Relaxed surfaces of GaInTe5 (I-4)

Miller indices refer to the conventional cell with roughly a = 8.1 Å, c = 7.1 Å. A slab's termination, or an adsorbate's site, needn't be the most stable one. Unless it was free, the lattice is the bulk crystal's, which may come from another functional.

A (100) slab (4 Ga, 4 In and 20 Te atoms), relaxed in r2SCAN:
28
Lattice="7.184 0 0 0 8.1976 0 0 0 29.6047" pbc="T T F"
Te 7.015 1.474 7.089
Te 3.74 6.725 7.275
In 1.758 0.132 8.517
Ga 5.43 0.112 8.606
Te 3.653 4.209 8.942
Te 7.1 6.776 10.075
Te 3.688 1.4 10.181
Te 0.102 2.682 11.232
Te 3.463 5.574 11.34
Te 0.015 0.025 12.629
Ga 1.757 4.034 12.802
In 5.399 4.041 12.82
Te 3.455 2.572 14.187
Te 0.119 5.575 14.222
Te 7.047 1.527 15.417
Te 3.711 6.721 15.383
In 1.807 0.058 16.785
Ga 5.349 0.065 16.803
Te 3.607 4.074 16.976
Te 7.055 6.722 18.264
Te 3.694 1.417 18.373
Te 0.096 2.699 19.423
Te 3.508 5.521 19.529
Te 0.061 8.087 20.663
Ga 1.838 3.987 20.999
In 5.35 3.967 21.087
Te 0.148 5.571 22.33
Te 3.423 2.625 22.516

A (110) slab (6 Ga, 6 In and 30 Te atoms), relaxed in r2SCAN with the first 20 atoms held:
42
Lattice="6.8193 0 0 -0.7489 12.2132 0 0 0 31.7297" pbc="T T F"
Te 0.659 4.495 12.138
Te 3.694 10.601 12.138
Te 4.927 3.053 12.967
Te 1.143 9.16 12.967
Te 2.501 1.411 13.795
Te 5.536 7.517 13.795
Te 2.269 5.771 15.836
Te 5.304 11.877 15.836
Ga 3.41 0 15.865
In 1.518 3.053 15.865
Te 5.569 3.59 15.894
Ga -0.374 6.107 15.865
In 4.553 9.16 15.865
Te 1.785 9.697 15.894
Te 2.551 1.442 17.935
Te 5.586 7.548 17.935
Te 0 0 18.763
Te 3.035 6.107 18.763
Te 0.609 4.464 19.592
Te 3.644 10.571 19.592
Te 6.673 0.126 7.718
Te 0.672 4.335 7.933
Te 3.799 10.623 8.049
Te 3.707 6.664 9.83
In 6.407 5.986 9.896
Te 4.133 2.694 10.039
Ga 1.51 3.157 10.036
Te 0.438 8.756 10.044
In 3.394 0.003 10.137
Ga 4.632 9.023 10.191
Te 0.599 0.547 10.347
Te 0.392 8.752 21.421
In 3.411 0.164 21.528
Ga 4.542 9.112 21.578
Te 0.635 0.565 21.686
Te 3.684 6.641 21.701
Ga 1.581 3.143 21.768
In 6.411 5.915 21.767
Te 4.158 2.756 21.868
Te 3.604 10.541 23.665
Te 0.694 4.503 23.812
Te 1.28 9.105 24.019

A (310) slab (4 Ga, 4 In and 20 Te atoms), relaxed in r2SCAN with the first 11 atoms held:
28
Lattice="7.184 0 0 -3.592 12.9615 0 0 0 25.7934" pbc="T T F"
Te 3.474 5.529 10.847
Ga -1.796 11.665 11.601
In 1.796 11.665 11.601
Te -0.118 4.84 12.355
Te 0.118 0.542 12.552
Te 3.592 7.777 12.897
Te 3.71 2.05 13.241
Te -0.118 10.714 13.439
In 1.796 3.888 14.193
Ga 5.388 3.888 14.193
Te 3.474 10.025 14.947
Te 3.417 7.436 7.094
Te 0.117 4.701 8.106
Te 0.03 10.226 8.137
Ga 1.898 6.483 8.946
In 5.266 6.485 8.9
Te -0.124 12.54 9.659
Te 0.091 8.273 10.084
Te 0.045 2.783 10.474
Te 3.718 9.916 10.544
Te 3.712 5.787 15.04
Te 0.036 12.634 15.437
Te 0.099 7.214 15.766
Te -0.138 2.953 15.937
In -1.852 8.877 16.838
Ga 1.814 8.91 16.767
Te 0.115 10.84 17.65
Te 3.409 8.16 18.653

A (101) slab (3 Ga, 3 In and 15 Te atoms), relaxed in r2SCAN with the first 7 atoms held:
21
Lattice="6.8193 0 0 -1.8921 6.5515 0 0 0 28.6466" pbc="T T F"
Te 1.391 2.225 12.573
In 4.159 2.001 13.061
Te 3.3 5.97 13.523
Te 0.749 4.565 14.412
Te 5.142 3.067 15.479
Ga 6.051 0.578 15.763
Te 1.874 0.447 16.074
Te 4.359 5.253 6.846
Te 1.325 2.246 8.06
In -0.372 4.442 8.35
Te 5.651 0.644 8.791
Te 1.297 5.882 10.086
Ga 2.212 3.399 10.309
Te 4.813 3.304 10.65
Te 3.37 5.959 18.046
In -0.73 5.788 18.533
Te 0.416 3.23 18.818
Te 4.612 1.983 20.057
Ga 1.906 4.753 20.323
Te 2.325 0.298 20.914
Te 3.895 4.112 21.751
